Relaxed crystal structures

GeS3 (P-3m1), relaxed in r2SCAN+rVV10:
{"group": "P-3m1", "cell": {"a": 3.375, "c": 17.533}, "sites": [["Ge", "2d", "1/3", "2/3", 0.1857], ["S", "2c", 0, 0, 0.1066], ["S", "2c", 0, 0, 0.4463], ["S", "2d", "1/3", "2/3", 0.7348]]}

GeS3 (P21/c), relaxed in r2SCAN+rVV10:
{"group": "P2_1/c", "cell": {"a": 6.519, "b": 10.033, "c": 6.438, "beta": 95.38}, "sites": [["Ge", "4e", 0.3792, 0.2802, 0.1371], ["S", "4e", 0.5764, 0.3279, 0.4256], ["S", "4e", 0.1019, 0.1629, 0.2199], ["S", "4e", 0.2544, 0.0457, 0.4496]]}

GeS3 (C2221), relaxed in r2SCAN+rVV10:
{"group": "C222_1", "cell": {"a": 5.58, "b": 37.407, "c": 5.534}, "sites": [["Ge", "4b", 0, 0.0305, 0.25], ["Ge", "4b", 0, 0.5908, 0.25], ["Ge", "4b", 0, 0.3495, 0.25], ["S", "4a", 0.2359, 0, 0], ["S", "8c", 0.2514, 0.0604, 0.4882], ["S", "8c", 0.7409, 0.1207, 0.4998], ["S", "8c", 0.7612, 0.1852, 0.9505], ["S", "8c", 0.5105, 0.2224, 0.0679]]}

GeS3 (C2/m), relaxed in r2SCAN+rVV10:
{"group": "C2/m", "cell": {"a": 6.106, "b": 10.741, "c": 13.017, "beta": 105.03}, "sites": [["Ge", "8j", -0.0538, 0.165, 0.1972], ["S", "4i", 0.7491, 0, 0.1208], ["S", "8j", 0.7522, 0.335, 0.1344], ["S", "8j", 0.0268, 0.1549, 0.3751], ["S", "4i", 0.2336, 0, 0.3947]]}

GeS3 (C2), relaxed in r2SCAN+rVV10:
{"group": "C2", "cell": {"a": 10.648, "b": 5.467, "c": 21.032, "beta": 108.05}, "sites": [["Ge", "4c", 0.1763, 0, 0.0299], ["Ge", "4c", 0.234, 0.0002, 0.207], ["Ge", "4c", 0.5879, 0.0007, 0.2674], ["S", "2a", 0, 0.2422, 0], ["S", "4c", 0.3492, 0.2504, 0.0566], ["S", "4c", 0.2052, 0.7586, 0.1185], ["S", "4c", 0.062, 0.2526, 0.1803], ["S", "4c", 0.7606, 0.2559, 0.295], ["S", "4c", 0.4107, 0.2427, 0.236], ["S", "4c", 0.608, 0.7851, 0.362], ["S", "4c", 0.7695, 0.9486, 0.4285], ["S", "4c", 0.9364, 0.7819, 0.42], ["S", "2b", 0, 0.5448, 0.5]]}

GeS3 (C2), relaxed in r2SCAN+rVV10:
{"group": "C2", "cell": {"a": 10.623, "b": 5.505, "c": 66.441, "beta": 91.44}, "sites": [["Ge", "4c", 0.9803, 0, 0.0267], ["Ge", "4c", 0.3002, 0, 0.0446], ["Ge", "4c", 0.2608, -0.0001, 0.0981], ["Ge", "4c", 0.5807, -0.0001, 0.116], ["Ge", "4c", 0.5413, -0.0002, 0.1694], ["Ge", "4c", 0.8613, -0.0001, 0.1873], ["Ge", "4c", 0.8217, 0, 0.2407], ["Ge", "4c", 0.1417, -0.0001, 0.2586], ["Ge", "4c", 0.1006, -0.0021, 0.312], ["Ge", "4c", 0.4221, -0.0022, 0.3303], ["S", "2a", 0, 0.7605, 0], ["S", "4c", 0.2805, 0.7604, 0.0713], ["S", "4c", 0.561, 0.7603, 0.1427], ["S", "4c", 0.8416, 0.7604, 0.214], ["S", "4c", 0.1219, 0.7597, 0.2853], ["S", "4c", 0.1402, 0.2403, 0.0357], ["S", "4c", 0.4208, 0.2402, 0.107], ["S", "4c", 0.7013, 0.2402, 0.1784], ["S", "4c", 0.9817, 0.2404, 0.2497], ["S", "4c", 0.2608, 0.2375, 0.3213], ["S", "4c", 0.8226, 0.2502, 0.0187], ["S", "4c", 0.4579, 0.2502, 0.0527], ["S", "4c", 0.1032, 0.2501, 0.09], ["S", "4c", 0.7384, 0.2501, 0.124], ["S", "4c", 0.3837, 0.25, 0.1614], ["S", "4c", 0.0189, 0.2501, 0.1954], ["S", "4c", 0.6642, 0.2503, 0.2327], ["S", "4c", 0.2992, 0.2502, 0.2667], ["S", "4c", 0.9439, 0.2509, 0.3041], ["S", "4c", 0.5787, 0.2552, 0.3385], ["S", "4c", 0.3911, 0.7944, 0.3597], ["S", "4c", 0.5193, 0.9569, 0.3782], ["S", "4c", 0.6755, 0.712, 0.3786], ["S", "4c", 0.7221, 0.7065, 0.4082], ["S", "4c", 0.8685, 0.9676, 0.4117], ["S", "4c", 1.013, 0.7541, 0.4225], ["S", "4c", 0.0275, 0.8061, 0.4533], ["S", "4c", 0.179, 1.0346, 0.4581], ["S", "4c", 0.328, 0.7927, 0.4615], ["S", "4c", 0.3537, 0.7485, 0.4921], ["S", "2b", 0, 0.4824, 0.5]]}

GeS3 (I212121), relaxed in r2SCAN+rVV10:
{"group": "I2_12_12_1", "cell": {"a": 8.781, "b": 4.859, "c": 8.959}, "sites": [["Ge", "4c", 0, 0.25, 0.1135], ["S", "4a", 0.8378, 0, 0.25], ["S", "8d", 0.1437, 0.0107, 0.9519]]}

GeS3 (C2), relaxed in r2SCAN+rVV10:
{"group": "C2", "cell": {"a": 10.692, "b": 5.495, "c": 53.024, "beta": 93.94}, "sites": [["Ge", "4c", 0.9865, 0.0002, 0.0335], ["Ge", "4c", 0.3104, 0.0002, 0.0559], ["Ge", "4c", 0.2834, 0.0001, 0.1229], ["Ge", "4c", 0.6073, 0.0001, 0.1453], ["Ge", "4c", 0.5804, 0, 0.2123], ["Ge", "4c", 0.9044, 0.0003, 0.2348], ["Ge", "4c", 0.8765, 0.0016, 0.3017], ["Ge", "4c", 0.201, 0.0015, 0.324], ["S", "2a", 0, 0.7601, 0], ["S", "4c", 0.2969, 0.7601, 0.0894], ["S", "4c", 0.5937, 0.76, 0.1788], ["S", "4c", 0.8907, 0.7606, 0.2683], ["S", "4c", 0.1485, 0.2403, 0.0447], ["S", "4c", 0.4453, 0.2402, 0.1341], ["S", "4c", 0.7425, 0.2401, 0.2235], ["S", "4c", 0.0386, 0.2423, 0.3127], ["S", "4c", 0.8274, 0.2502, 0.0233], ["S", "4c", 0.4695, 0.2502, 0.0661], ["S", "4c", 0.1242, 0.2501, 0.1127], ["S", "4c", 0.7664, 0.2501, 0.1555], ["S", "4c", 0.4213, 0.2501, 0.2022], ["S", "4c", 0.0635, 0.2504, 0.2449], ["S", "4c", 0.7179, 0.252, 0.2913], ["S", "4c", 0.3596, 0.2543, 0.3347], ["S", "4c", 0.1759, 0.7763, 0.3589], ["S", "4c", 0.2856, 0.9505, 0.3865], ["S", "4c", 0.4658, 0.8222, 0.3852], ["S", "4c", 0.4843, 0.5137, 0.407], ["S", "4c", 0.5152, 0.6288, 0.4441], ["S", "4c", 0.6793, -0.1792, 0.446], ["S", "4c", 0.8196, 0.5616, 0.4516], ["S", "4c", 0.8513, 0.5252, 0.4902], ["S", "2b", 0, -0.2444, 0.5]]}

GeS3 (C2), relaxed in r2SCAN+rVV10:
{"group": "C2", "cell": {"a": 10.713, "b": 5.478, "c": 33.178, "beta": 85.92}, "sites": [["Ge", "4c", 0.1539, -0.0016, 0.0179], ["Ge", "4c", 0.0792, -0.0016, 0.1249], ["Ge", "4c", 0.3869, -0.0013, 0.1608], ["Ge", "4c", 0.3112, 0, 0.2678], ["Ge", "4c", 0.6196, -0.0005, 0.3033], ["S", "2a", 0, 0.2393, 0], ["S", "4c", 0.2332, 0.2393, 0.1427], ["S", "4c", 0.4652, 0.2414, 0.2855], ["S", "4c", 0.1164, 0.7576, 0.0714], ["S", "4c", 0.3494, 0.7582, 0.2144], ["S", "4c", 0.3059, 0.2485, 0.0342], ["S", "4c", 0.9271, 0.2485, 0.1087], ["S", "4c", 0.5389, 0.2488, 0.1771], ["S", "4c", 0.1597, 0.25, 0.251], ["S", "4c", 0.7708, 0.252, 0.3205], ["S", "4c", 0.571, 0.7718, 0.3588], ["S", "4c", 0.6568, 0.9497, 0.4036], ["S", "4c", 0.8401, 0.8332, 0.4018], ["S", "4c", 0.8478, 0.5228, 0.4358], ["S", "4c", 0.8471, 0.6347, 0.4957], ["S", "2b", 0, 0.8554, 0.5]]}

GeS3 (C2), relaxed in r2SCAN+rVV10:
{"group": "C2", "cell": {"a": 10.713, "b": 5.478, "c": 13.631, "beta": 77.23}, "sites": [["Ge", "4c", 0.9348, 0, 0.133], ["Ge", "4c", 0.2269, -0.0018, 0.2194], ["S", "2a", 0, 0.7593, 0], ["S", "4c", 0.0781, 0.241, 0.1802], ["S", "4c", 0.7914, 0.2479, 0.0896], ["S", "4c", 0.3679, 0.2512, 0.2631], ["S", "4c", 0.1565, 0.7666, 0.3564], ["S", "4c", 0.1576, 0.9935, 0.4755], ["S", "2b", 0, 0.2194, 0.5]]}

GeS3 (Pnma), relaxed in r2SCAN+rVV10:
{"group": "Pnma", "cell": {"a": 13.812, "b": 10.702, "c": 5.871}, "sites": [["Ge", "8d", 0.2854, 0.0838, 0.8841], ["S", "4c", 0.2, 0.25, 0.7749], ["S", "8d", 0.2923, 0.0844, 0.2667], ["S", "8d", 0.4394, 0.0957, 0.7669], ["S", "4c", 0.4706, 0.25, 0.9644]]}

GeS3 (P1), relaxed in r2SCAN+rVV10:
{"group": "P1", "cell": {"a": 6.078, "b": 6.191, "c": 7.142, "alpha": 65.89, "beta": 65.6, "gamma": 60.76}, "sites": [["Ge", "1a", 0, 0, 0], ["Ge", "1a", 0.3307, 0.3419, 0.998], ["S", "1a", 0.0329, 0.3784, 0.8704], ["S", "1a", 0.2157, 0.2532, 0.3535], ["S", "1a", 0.3691, 0.7206, 0.8446], ["S", "1a", 0.6991, 0.0407, 0.8734], ["S", "1a", 0.8532, 0.5501, 0.3828], ["S", "1a", 0.9085, 0.8662, 0.3557]]}
